Relaxed point defects in Ga2Se5 (C2/m)

Each is one defect in a periodic cell, named by the atoms that it adds and removes. Nearby atoms may have rearranged, and its site needn't be the most stable one. Unless it was free, the lattice is the bulk crystal's, which may come from another functional.

Ga in place of one Se atom (Ga17Se39, charge -3), loosely relaxed in r2SCAN+rVV10:
56
Lattice="5.3025 -7.5619 -7.407 -5.3025 -7.5619 7.407 -12.4592 0 0.0403" pbc="T T T"
Se -7.199 -7.564 -7.298
Ga -3.137 -7.561 -7.006
Ga -1.817 -7.564 -4.838
Se 0.999 -7.564 -4.542
Ga -7.736 -9.459 -4.391
Se -5.272 -9.464 -4.441
Ga -7.736 -5.667 -4.391
Se -5.271 -5.661 -4.441
Ga 0.539 -9.38 -3.038
Ga 0.54 -5.747 -3.038
Se -8.073 -11.355 -2.87
Se -1.863 -9.489 -2.908
Se -8.074 -7.564 -2.864
Ga -5.582 -7.563 -2.924
Se -1.863 -5.638 -2.905
Se -8.074 -3.772 -2.87
Ga -5.565 -11.36 -2.843
Ga -5.565 -3.766 -2.844
Se -4.342 -11.129 -0.901
Se -10.807 -9.464 -0.897
Se -4.489 -7.564 -0.858
Se -10.806 -5.663 -0.897
Se -4.341 -3.993 -0.902
Se -10.763 -13.25 -0.766
Se -10.764 -1.875 -0.766
Se -12.414 -11.326 0.005
Se -6.063 -9.528 -0.04
Se -0.024 -7.564 0.005
Se -6.052 -5.606 -0.047
Se -12.414 -3.803 0.005
Se -6.502 -13.373 0.108
Se -6.515 -1.763 0.115
Se -1.679 -13.233 0.907
Se -7.897 -11.339 0.899
Se -1.672 -9.405 0.888
Se -7.886 -7.562 0.9
Se -1.671 -5.72 0.888
Se -7.9 -3.788 0.9
Se -1.679 -1.893 0.907
Se -4.331 -11.324 2.946
Ga -6.829 -7.563 2.945
Se -4.333 -3.803 2.946
Ga -6.836 -11.371 2.993
Ga -13.007 -9.46 2.986
Se -10.535 -9.455 2.996
Se -4.325 -7.564 2.997
Ga -13.006 -5.666 2.986
Se -10.535 -5.671 2.997
Ga -6.837 -3.759 2.992
Ga -4.711 -9.472 4.504
Se -7.19 -9.438 4.498
Se -13.398 -7.563 4.49
Se -7.188 -5.689 4.499
Ga -4.71 -5.655 4.504
Ga -10.894 -7.563 4.551
Se -9.925 -7.563 6.632

Ga in place of one Se atom (Ga17Se39, charge +2, atomic moments summing to 0.7 μB), loosely relaxed in r2SCAN+rVV10:
56
Lattice="5.3025 -7.5619 -7.407 -5.3025 -7.5619 7.407 -12.4592 0 0.0403" pbc="T T T"
Se -7.146 -7.532 -7.299
Ga -1.182 -7.327 -4.809
Se 1.258 -7.493 -4.462
Ga -7.699 -9.423 -4.381
Se -5.233 -9.44 -4.404
Ga -7.666 -5.709 -4.414
Se -5.183 -5.691 -4.391
Se -1.846 -9.215 -3.282
Ga 0.617 -9.381 -3.04
Se -1.777 -5.717 -3.01
Se -8.1 -11.32 -2.87
Ga -5.585 -11.336 -2.868
Se -8.068 -7.552 -2.861
Ga 0.694 -5.624 -2.95
Se -8.092 -3.807 -2.922
Ga -5.602 -3.801 -2.896
Ga -5.58 -7.582 -2.842
Se -10.794 -9.392 -0.867
Se -10.649 -13.206 -0.802
Se -4.511 -11.293 -0.797
Se -10.738 -5.692 -0.781
Se -10.667 -1.947 -0.788
Se -4.593 -7.543 -0.711
Se -4.652 -3.706 -0.735
Se -12.262 -7.51 -0.075
Se -6.153 -9.75 0.021
Se -6.377 -2.228 0.036
Se -0.128 -11.172 0.068
Se -6.384 -5.978 0.13
Se -0.124 -3.838 0.098
Se -6.592 -13.751 0.363
Se -1.698 -9.488 0.83
Se -1.693 -5.613 0.837
Se -1.611 -13.264 0.864
Se -8.022 -3.833 0.936
Se -1.632 -1.851 0.883
Se -7.961 -11.349 1.011
Se -7.991 -7.552 1.012
Ga -13.008 -9.542 2.931
Ga -13.021 -5.543 2.941
Se -4.317 -3.773 2.935
Ga -6.791 -11.271 3.039
Se -4.297 -11.285 2.965
Se -10.536 -9.436 3.005
Se -4.347 -7.541 2.966
Se -10.554 -5.665 2.995
Ga -6.808 -3.783 2.956
Ga -6.851 -7.537 3.066
Se -13.43 -7.549 4.374
Ga -4.652 -9.407 4.513
Ga -10.927 -7.546 4.52
Ga -4.639 -5.654 4.488
Se -7.147 -9.426 4.602
Se -7.134 -5.601 4.575
Se -10.032 -7.55 6.693
Ga -14.249 -7.547 6.842

Ga in place of one Se atom (Ga17Se39, charge +4, atomic moments summing to 0.7 μB), loosely relaxed in r2SCAN+rVV10:
56
Lattice="5.3025 -7.5619 -7.407 -5.3025 -7.5619 7.407 -12.4592 0 0.0403" pbc="T T T"
Se -2.458 -7.557 -6.537
Ga -7.459 -9.971 -4.989
Ga -7.458 -5.153 -4.987
Se -5.131 -9.44 -4.56
Se -5.129 -5.682 -4.557
Ga -1.345 -7.56 -4.436
Se 1.148 -7.56 -4.397
Ga -5.124 -7.562 -3.059
Ga -5.531 -11.343 -2.972
Se -8.005 -11.206 -3.003
Se -8.008 -3.917 -3.003
Ga -5.534 -3.782 -2.965
Ga 0.694 -9.458 -2.922
Se -1.787 -9.436 -2.919
Se -1.787 -5.681 -2.923
Ga 0.696 -5.657 -2.928
Se -10.799 -13.274 -0.908
Se -4.499 -11.265 -0.862
Se -10.497 -9.746 -0.899
Se -4.498 -7.572 -0.887
Se -10.495 -5.373 -0.903
Se -4.51 -3.858 -0.851
Se -10.797 -1.846 -0.91
Se -6.17 -9.618 -0.127
Se -6.235 -5.459 -0.087
Se -6.181 -13.288 0.004
Se -12.403 -11.527 0.016
Se -12.398 -3.595 0.011
Se -6.135 -1.796 -0.018
Ga -10.502 -7.558 0.219
Se -0.609 -7.56 0.305
Se -1.765 -13.344 0.708
Se -1.765 -1.78 0.706
Se -7.825 -11.414 0.81
Se -8.051 -7.563 0.789
Se -7.836 -3.711 0.822
Se -1.76 -9.671 0.956
Se -1.754 -5.456 0.953
Se -4.487 -7.559 2.803
Ga -6.766 -11.38 2.915
Se -4.282 -11.35 2.923
Se -10.597 -9.427 2.918
Ga -7 -7.558 2.924
Se -10.598 -5.7 2.915
Se -4.285 -3.767 2.926
Ga -6.767 -3.736 2.923
Ga -13.083 -9.435 3.06
Ga -13.083 -5.689 3.061
Ga -4.763 -9.424 4.348
Ga -4.763 -5.694 4.349
Se -7.243 -9.492 4.418
Se -7.244 -5.629 4.422
Ga -10.912 -7.561 4.485
Se -13.434 -7.563 4.569
Se -9.756 -7.571 6.515
Se -5.299 -7.56 7.284

Ga in place of one Se atom (Ga17Se39, charge -2, atomic moments summing to 0.6 μB), loosely relaxed in r2SCAN+rVV10:
56
Lattice="5.3025 -7.5619 -7.407 -5.3025 -7.5619 7.407 -12.4592 0 0.0403" pbc="T T T"
Se 5.272 -7.564 -7.375
Ga -2.822 -7.563 -6.726
Ga -1.774 -7.563 -4.511
Se 0.925 -7.563 -4.522
Ga -7.73 -9.458 -4.406
Se -5.263 -9.457 -4.446
Ga -7.73 -5.669 -4.406
Se -5.263 -5.668 -4.446
Ga 0.568 -9.407 -3.002
Ga 0.568 -5.72 -3.001
Ga -5.569 -11.358 -2.859
Se -8.078 -11.342 -2.882
Se -1.863 -9.504 -2.855
Se -8.095 -7.564 -2.884
Ga -5.601 -7.563 -2.927
Se -1.862 -5.622 -2.854
Se -8.079 -3.785 -2.882
Ga -5.569 -3.768 -2.86
Se -4.361 -11.143 -0.901
Se -10.775 -9.457 -0.874
Se -10.774 -5.669 -0.873
Se -4.36 -3.98 -0.902
Se -10.748 -13.239 -0.817
Se -4.52 -7.563 -0.848
Se -10.749 -1.888 -0.818
Se -6.545 -13.335 0.045
Se -12.394 -11.334 0.012
Se -6.089 -9.517 -0.038
Se -12.456 -7.564 0.04
Se -6.081 -5.615 -0.04
Se -12.395 -3.795 0.011
Se -6.554 -1.8 0.051
Se -1.66 -13.244 0.88
Se -7.945 -11.322 0.91
Se -1.651 -9.453 0.857
Se -7.896 -7.562 0.883
Se -1.652 -5.674 0.857
Se -7.948 -3.804 0.911
Se -1.66 -1.883 0.88
Se -4.345 -11.341 2.932
Ga -6.833 -7.563 2.926
Se -4.346 -3.786 2.931
Ga -6.847 -11.356 2.981
Ga -13.02 -9.475 2.974
Se -10.547 -9.458 2.972
Se -4.325 -7.563 2.957
Ga -13.019 -5.652 2.974
Se -10.547 -5.669 2.973
Ga -6.848 -3.772 2.981
Se -13.437 -7.564 4.445
Ga -4.706 -9.462 4.471
Se -7.184 -9.433 4.495
Ga -10.937 -7.564 4.5
Se -7.184 -5.694 4.496
Ga -4.706 -5.664 4.471
Se -10.007 -7.563 6.602

Se in place of one Ga atom (Ga15Se41, charge +1), loosely relaxed in r2SCAN+rVV10:
56
Lattice="5.3025 -7.5619 -7.407 -5.3025 -7.5619 7.407 -12.4592 0 0.0403" pbc="T T T"
Se -7.139 -7.561 -7.354
Se -2.655 -7.553 -6.599
Ga -1.616 -7.562 -4.489
Se 0.831 -7.558 -4.533
Ga -7.877 -9.364 -4.336
Se -5.334 -9.378 -4.315
Ga -7.875 -5.761 -4.335
Se -5.333 -5.752 -4.31
Se -1.955 -9.482 -2.974
Ga 0.547 -9.427 -2.972
Se -8.628 -7.563 -2.954
Ga 0.554 -5.688 -2.971
Se -1.948 -5.639 -2.975
Se -8.143 -11.357 -2.903
Ga -5.682 -11.379 -2.916
Se -8.142 -3.769 -2.902
Ga -5.682 -3.749 -2.913
Se -5.606 -7.564 -2.428
Se -4.52 -11.417 -0.87
Se -10.803 -9.437 -0.862
Se -10.799 -5.688 -0.859
Se -4.524 -3.702 -0.866
Se -10.736 -13.224 -0.806
Se -4.066 -7.57 -0.797
Se -10.736 -1.899 -0.805
Se -6.203 -13.3 -0.029
Se -12.427 -11.369 0.034
Se -6.2 -9.558 0.012
Se 0.001 -7.561 -0.032
Se -6.23 -5.571 0.031
Se -12.426 -3.755 0.037
Se -6.179 -1.821 -0.045
Se -7.826 -11.236 0.813
Se -1.682 -9.487 0.83
Se -1.683 -5.637 0.83
Se -7.836 -3.891 0.814
Se -1.63 -13.241 0.859
Se -7.828 -7.562 0.863
Se -1.63 -1.884 0.857
Se -4.321 -11.343 2.935
Ga -13.066 -9.464 2.94
Se -10.565 -9.476 2.921
Ga -13.067 -5.663 2.94
Se -10.565 -5.651 2.919
Se -4.324 -3.775 2.936
Ga -6.79 -11.315 2.955
Ga -6.756 -7.556 2.961
Se -4.276 -7.56 2.969
Ga -6.794 -3.799 2.951
Ga -10.935 -7.562 4.408
Ga -4.661 -9.461 4.484
Se -7.16 -9.436 4.479
Se -13.403 -7.563 4.46
Se -7.16 -5.677 4.48
Ga -4.662 -5.658 4.483
Se -9.867 -7.563 6.533

Se in place of one Ga atom (Ga15Se41, charge -1), loosely relaxed in r2SCAN+rVV10:
56
Lattice="5.3025 -7.5619 -7.407 -5.3025 -7.5619 7.407 -12.4592 0 0.0403" pbc="T T T"
Se -7.167 -7.563 -7.342
Se -2.64 -7.559 -6.513
Se -5.28 -9.681 -4.611
Se -5.28 -5.448 -4.597
Se 0.854 -7.561 -4.513
Ga -7.726 -9.365 -4.361
Ga -1.647 -7.562 -4.375
Ga -7.729 -5.761 -4.357
Se -4.859 -7.562 -3.084
Ga 0.633 -9.431 -2.966
Se -8.389 -7.564 -2.977
Ga 0.634 -5.69 -2.967
Ga -5.642 -11.369 -2.924
Se -8.114 -11.347 -2.888
Se -1.85 -9.492 -2.883
Se -1.85 -5.631 -2.884
Se -8.116 -3.777 -2.887
Ga -5.644 -3.752 -2.916
Se -4.541 -11.353 -0.852
Se -10.754 -13.231 -0.841
Se -10.739 -9.443 -0.848
Se -10.74 -5.681 -0.848
Se -4.541 -3.767 -0.846
Se -10.756 -1.894 -0.842
Se -4.4 -7.557 -0.683
Se -6.245 -13.234 0.038
Se -12.431 -11.361 0.019
Se -6.184 -9.414 -0.007
Se -12.409 -7.562 0.016
Se -6.189 -5.703 -0.004
Se -12.433 -3.764 0.018
Se -6.245 -1.885 0.039
Se -1.631 -13.22 0.876
Se -7.885 -11.322 0.882
Se -1.64 -9.459 0.856
Se -7.878 -7.561 0.857
Se -1.64 -5.666 0.856
Se -7.887 -3.799 0.884
Se -1.633 -1.903 0.874
Se -4.307 -11.338 2.927
Ga -6.799 -7.561 2.937
Se -4.312 -7.561 2.933
Se -4.308 -3.784 2.93
Ga -6.792 -11.342 2.956
Ga -13.045 -9.468 2.988
Se -10.553 -9.422 2.983
Ga -13.044 -5.657 2.988
Se -10.553 -5.705 2.981
Ga -6.793 -3.782 2.958
Ga -4.683 -9.454 4.454
Se -7.167 -9.443 4.47
Se -13.437 -7.562 4.497
Ga -10.947 -7.562 4.505
Se -7.167 -5.68 4.472
Ga -4.683 -5.669 4.456
Se -9.863 -7.562 6.582

Se in place of one Ga atom (Ga15Se41, charge -3), loosely relaxed in r2SCAN+rVV10:
56
Lattice="5.3025 -7.5619 -7.407 -5.3025 -7.5619 7.407 -12.4592 0 0.0403" pbc="T T T"
Se -2.454 -7.558 -6.654
Se -5.286 -10.005 -4.661
Se 1.076 -7.559 -4.654
Se -5.295 -5.113 -4.661
Ga -7.647 -9.406 -4.278
Ga -7.654 -5.722 -4.278
Se -4.911 -7.558 -4.177
Ga -2.517 -7.56 -4.25
Ga 0.662 -9.316 -3.131
Ga 0.662 -5.802 -3.13
Se -1.809 -9.449 -2.888
Se -8.035 -7.564 -2.863
Se -1.809 -5.668 -2.89
Se -8.119 -11.372 -2.787
Ga -5.62 -11.436 -2.794
Se -8.13 -3.756 -2.782
Ga -5.632 -3.696 -2.783
Se -10.727 -9.445 -0.971
Se -10.723 -5.689 -0.97
Se -10.796 -13.257 -0.823
Se -4.391 -11.225 -0.818
Se -4.399 -3.894 -0.81
Se -10.786 -1.853 -0.825
Se -4.365 -7.556 -0.579
Se -12.043 -7.566 -0.199
Se -5.955 -9.349 -0.025
Se -5.974 -5.783 -0.017
Se -6.2 -13.234 0.096
Se -6.194 -1.895 0.094
Se -0.406 -11.319 0.178
Se -0.393 -3.808 0.167
Se -7.848 -7.565 0.833
Se -7.881 -11.485 0.861
Se -7.886 -3.635 0.862
Se -1.718 -13.177 1.032
Se -1.747 -9.44 0.977
Se -1.739 -5.68 0.967
Se -1.703 -1.95 1.028
Ga -6.818 -11.361 2.927
Se -4.345 -11.317 2.917
Ga -6.834 -7.556 2.909
Ga -6.821 -3.755 2.928
Se -4.349 -3.802 2.916
Se -10.592 -9.388 3.043
Se -4.343 -7.56 2.999
Se -10.586 -5.746 3.037
Ga -13.069 -9.45 3.082
Ga -13.064 -5.679 3.072
Se -7.216 -9.454 4.447
Se -7.22 -5.663 4.446
Ga -4.739 -9.473 4.484
Ga -4.741 -5.646 4.482
Se -13.446 -7.56 4.587
Ga -10.922 -7.564 4.588
Se -9.718 -7.564 6.568
Se -17.537 -7.561 7.314

Se in place of one Ga atom (Ga15Se41, charge -5), loosely relaxed in r2SCAN+rVV10:
56
Lattice="5.3025 -7.5619 -7.407 -5.3025 -7.5619 7.407 -12.4592 0 0.0403" pbc="T T T"
Se 3.893 -7.668 -7.078
Se -2.801 -7.486 -6.391
Ga -7.696 -6.417 -5.166
Se -5.489 -5.524 -5.123
Se -5.189 -9.615 -4.585
Se 0.83 -7.525 -4.627
Ga -7.594 -9.514 -4.359
Ga -1.628 -7.483 -4.357
Se -8.417 -7.599 -3.245
Ga -5.543 -11.353 -3.024
Ga 0.655 -9.352 -2.984
Ga 0.782 -5.656 -3.023
Ga -5.856 -4.523 -2.901
Se -8.022 -11.39 -2.792
Se -1.861 -9.38 -2.837
Se -1.692 -5.592 -2.804
Se -8.15 -3.858 -2.789
Se -4.889 -6.771 -2.735
Se -10.628 -9.264 -0.955
Se -10.491 -5.798 -1.009
Se -10.842 -13.153 -0.896
Se -4.489 -11.303 -0.905
Se -4.609 -3.759 -0.94
Se -10.729 -1.842 -0.767
Se -4.348 -7.547 -0.469
Se 0.116 -11.317 -0.208
Se -5.789 -9.402 -0.162
Se -12.017 -3.778 -0.158
Se -5.875 -1.896 -0.178
Se -12.485 -7.548 0.119
Se -6.732 -13.202 0.295
Se -6.545 -5.661 0.337
Se -1.838 -12.552 0.76
Se -1.6 -5.713 0.939
Se -8.028 -3.8 0.945
Se -1.562 -2.471 0.933
Se -1.533 -9.33 0.955
Se -7.994 -7.53 0.988
Se -8.041 -11.321 1.063
Se -4.324 -11.205 2.95
Se -4.432 -3.728 2.897
Ga -6.878 -7.548 3.034
Se -4.401 -7.525 2.971
Se -10.56 -5.766 2.959
Ga -6.912 -3.681 3
Ga -6.794 -11.271 3.051
Ga -12.925 -9.681 3.1
Se -10.495 -9.586 3.058
Ga -13.035 -5.711 3.072
Ga -10.928 -7.679 4.43
Ga -4.752 -5.596 4.443
Se -13.418 -7.636 4.524
Se -7.245 -5.611 4.501
Se -7.179 -9.411 4.596
Ga -4.687 -9.371 4.566
Se -9.866 -7.541 6.522

Se in place of one Ga atom (Ga15Se41, charge -2, atomic moments summing to 0.7 μB), loosely relaxed in r2SCAN+rVV10:
56
Lattice="5.3025 -7.5619 -7.407 -5.3025 -7.5619 7.407 -12.4592 0 0.0403" pbc="T T T"
Se -2.544 -7.563 -6.603
Se 1.036 -7.561 -4.666
Se -5.264 -9.927 -4.643
Se -5.264 -5.197 -4.642
Ga -7.662 -9.398 -4.314
Ga -7.661 -5.725 -4.314
Ga -2.469 -7.561 -4.214
Se -4.877 -7.562 -3.797
Ga 0.676 -9.32 -3.132
Ga 0.675 -5.802 -3.132
Se -1.795 -9.468 -2.865
Se -8.064 -7.562 -2.892
Se -1.795 -5.654 -2.865
Se -8.127 -11.365 -2.837
Ga -5.643 -11.441 -2.831
Se -8.125 -3.757 -2.837
Ga -5.642 -3.683 -2.831
Se -10.715 -9.432 -0.97
Se -10.716 -5.688 -0.97
Se -10.751 -13.26 -0.828
Se -4.462 -11.289 -0.822
Se -4.461 -3.833 -0.822
Se -10.752 -1.864 -0.828
Se -4.455 -7.562 -0.674
Se -12.061 -7.561 -0.202
Se -6.032 -9.347 -0.013
Se -6.041 -5.776 -0.009
Se -6.251 -13.218 0.102
Se -0.303 -11.332 0.143
Se -0.306 -3.792 0.143
Se -6.238 -1.905 0.096
Se -7.894 -11.404 0.887
Se -1.713 -9.471 0.918
Se -7.841 -7.56 0.87
Se -1.714 -5.652 0.919
Se -7.89 -3.723 0.887
Se -1.667 -13.19 0.972
Se -1.668 -1.932 0.973
Se -4.34 -11.314 2.912
Se -4.339 -3.808 2.913
Ga -6.815 -11.351 2.955
Ga -13.067 -9.449 3.028
Se -10.577 -9.391 3.016
Ga -6.822 -7.561 2.971
Se -4.335 -7.561 2.993
Ga -13.067 -5.675 3.029
Se -10.577 -5.733 3.016
Ga -6.814 -3.772 2.955
Se -7.196 -9.457 4.489
Ga -4.707 -9.479 4.483
Se -13.453 -7.562 4.538
Se -7.196 -5.666 4.489
Ga -4.707 -5.642 4.484
Ga -10.944 -7.562 4.567
Se -9.807 -7.563 6.592
Se -17.513 -7.563 7.359

Se in place of one Ga atom (Ga15Se41, charge -4, atomic moments summing to 0.6 μB), loosely relaxed in r2SCAN+rVV10:
56
Lattice="5.3025 -7.5619 -7.407 -5.3025 -7.5619 7.407 -12.4592 0 0.0403" pbc="T T T"
Se 4.397 -7.636 -7.155
Se -2.821 -7.494 -6.435
Se -5.487 -5.501 -5.081
Se 0.808 -7.558 -4.651
Se -5.233 -9.565 -4.643
Ga -7.809 -5.829 -4.627
Ga -7.624 -9.41 -4.439
Ga -1.665 -7.511 -4.392
Se -8.487 -7.594 -3.179
Ga -5.568 -11.292 -3.07
Ga 0.729 -5.682 -3.077
Ga 0.595 -9.364 -3.007
Se -1.908 -9.398 -2.865
Ga -5.617 -4.479 -2.867
Se -8.04 -3.962 -2.852
Se -8.038 -11.33 -2.836
Se -1.728 -5.62 -2.837
Se -4.885 -6.816 -2.691
Se -4.488 -11.319 -0.955
Se -10.587 -5.775 -1.006
Se -10.819 -13.177 -0.9
Se -10.745 -9.362 -0.932
Se -4.519 -3.731 -0.868
Se -10.669 -1.929 -0.844
Se -4.338 -7.567 -0.449
Se -12.267 -11.337 -0.211
Se -5.768 -9.434 -0.158
Se -11.988 -3.843 -0.234
Se -5.851 -1.883 -0.2
Se -0.275 -7.586 0.211
Se -6.739 -13.211 0.265
Se -6.563 -5.684 0.362
Se -1.882 -12.793 0.795
Se -8.038 -3.813 0.941
Se -1.653 -2.27 0.89
Se -8.048 -11.332 1.028
Se -1.627 -9.464 1.013
Se -8 -7.545 0.985
Se -1.671 -5.681 0.97
Se -4.333 -11.25 2.888
Se -10.575 -5.734 2.942
Se -4.44 -3.746 2.899
Ga -6.813 -11.297 3.02
Ga -6.884 -7.571 3.037
Se -4.404 -7.538 2.955
Ga -6.922 -3.708 2.993
Ga -12.872 -9.654 3.096
Se -10.455 -9.551 3.079
Ga -13.042 -5.675 3.087
Ga -10.878 -7.627 4.445
Ga -4.753 -5.623 4.439
Ga -4.674 -9.417 4.508
Se -13.38 -7.651 4.52
Se -7.241 -5.634 4.505
Se -7.156 -9.446 4.587
Se -9.816 -7.539 6.541
